Relaxed structures from a DFT study of SiClCH3 adsorbed on Ru(0001)

They can include metastable forms and reference structures, such as a clean host or a free molecule. Learned potentials proposed many of the starting structures, and made any amorphous part.

A slab (CClH3Ru64Si), relaxed in rev-vdW-DF2 with the first 32 atoms held:
70
Lattice="10.8425 0 0 -5.4212 9.3898 0 0 0 25" pbc="T T F"
Ru 0 1.565 6
Ru 2.711 1.565 6
Ru 5.421 1.565 6
Ru 8.132 1.565 6
Ru -1.355 3.912 6
Ru 1.355 3.912 6
Ru 4.066 3.912 6
Ru 6.777 3.912 6
Ru -2.711 6.26 6
Ru 0 6.26 6
Ru 2.711 6.26 6
Ru 5.421 6.26 6
Ru -4.066 8.607 6
Ru -1.355 8.607 6
Ru 1.355 8.607 6
Ru 4.066 8.607 6
Ru 1.355 0.783 8.138
Ru 4.066 0.783 8.138
Ru 6.777 0.783 8.138
Ru 9.487 0.783 8.138
Ru 0 3.13 8.138
Ru 2.711 3.13 8.138
Ru 5.421 3.13 8.138
Ru 8.132 3.13 8.138
Ru -1.355 5.477 8.138
Ru 1.355 5.477 8.138
Ru 4.066 5.477 8.138
Ru 6.777 5.477 8.138
Ru -2.711 7.825 8.138
Ru 0 7.825 8.138
Ru 2.711 7.825 8.138
Ru 5.421 7.825 8.138
Ru 8.132 1.565 10.24
Ru 5.425 6.247 10.242
Ru 0.011 1.558 10.257
Ru 2.724 1.565 10.273
Ru 5.424 1.561 10.278
Ru -1.351 3.907 10.265
Ru 1.362 3.913 10.275
Ru 4.07 3.906 10.275
Ru 6.784 3.907 10.274
Ru -2.707 6.254 10.267
Ru 0.009 6.257 10.266
Ru 2.72 6.257 10.278
Ru -4.06 8.611 10.256
Ru -1.343 8.602 10.276
Ru 1.364 8.606 10.278
Ru 4.077 8.607 10.273
Ru 1.372 0.787 12.336
Ru 4.07 0.774 12.334
Ru 6.762 0.799 12.327
Ru -0.002 3.129 12.332
Ru 2.71 3.131 12.334
Ru 5.43 3.132 12.333
Ru 8.142 3.123 12.332
Ru 4.077 5.448 12.327
Ru -1.354 5.476 12.331
Ru 1.348 5.451 12.328
Ru 6.779 5.484 12.332
Ru -2.71 7.819 12.331
Ru -0.021 7.827 12.328
Ru 9.486 0.844 12.371
Ru 2.688 7.81 12.381
Ru 5.476 7.787 12.367
Si 4.613 8.914 14.255
Cl 2.709 7.829 14.869
H 0.818 0.452 15.852
C 5.291 9.297 15.962
H 10 0.529 16.524
H 5.472 8.364 16.517

A slab (CClH3Ru64Si), relaxed in rev-vdW-DF2 with the first 32 atoms held:
70
Lattice="10.8425 0 0 -5.4212 9.3898 0 0 0 25" pbc="T T F"
Ru 0 1.565 6
Ru 2.711 1.565 6
Ru 5.421 1.565 6
Ru 8.132 1.565 6
Ru -1.355 3.912 6
Ru 1.355 3.912 6
Ru 4.066 3.912 6
Ru 6.777 3.912 6
Ru -2.711 6.26 6
Ru 0 6.26 6
Ru 2.711 6.26 6
Ru 5.421 6.26 6
Ru -4.066 8.607 6
Ru -1.355 8.607 6
Ru 1.355 8.607 6
Ru 4.066 8.607 6
Ru 1.355 0.783 8.138
Ru 4.066 0.783 8.138
Ru 6.777 0.783 8.138
Ru 9.487 0.783 8.138
Ru 0 3.13 8.138
Ru 2.711 3.13 8.138
Ru 5.421 3.13 8.138
Ru 8.132 3.13 8.138
Ru -1.355 5.477 8.138
Ru 1.355 5.477 8.138
Ru 4.066 5.477 8.138
Ru 6.777 5.477 8.138
Ru -2.711 7.825 8.138
Ru 0 7.825 8.138
Ru 2.711 7.825 8.138
Ru 5.421 7.825 8.138
Ru 0.004 1.559 10.267
Ru 2.718 1.564 10.266
Ru 5.427 1.558 10.272
Ru 8.138 1.562 10.262
Ru -1.352 3.906 10.269
Ru 1.366 3.907 10.264
Ru 4.071 3.908 10.282
Ru 6.783 3.909 10.273
Ru -2.706 6.253 10.271
Ru 0.008 6.253 10.271
Ru 2.715 6.255 10.272
Ru 5.427 6.253 10.27
Ru -4.064 8.602 10.27
Ru -1.349 8.604 10.268
Ru 1.364 8.605 10.276
Ru 4.074 8.601 10.262
Ru 1.36 0.786 12.331
Ru 4.057 0.756 12.325
Ru 6.793 0.763 12.325
Ru 9.484 0.78 12.333
Ru 0.005 3.126 12.331
Ru 2.674 3.105 12.323
Ru 8.157 3.129 12.327
Ru -1.357 5.47 12.332
Ru 1.337 5.475 12.325
Ru 6.818 5.503 12.324
Ru -2.714 7.821 12.33
Ru 0.005 7.825 12.33
Ru 2.7 7.847 12.323
Ru 5.441 7.838 12.327
Ru 5.435 3.106 12.376
Ru 4.057 5.492 12.377
H 4.534 2.789 14.353
H 6.143 3.719 14.355
Cl 3.928 5.735 14.879
C 5.414 3.12 14.991
H 5.926 2.232 15.384
Si 4.735 4.293 16.294
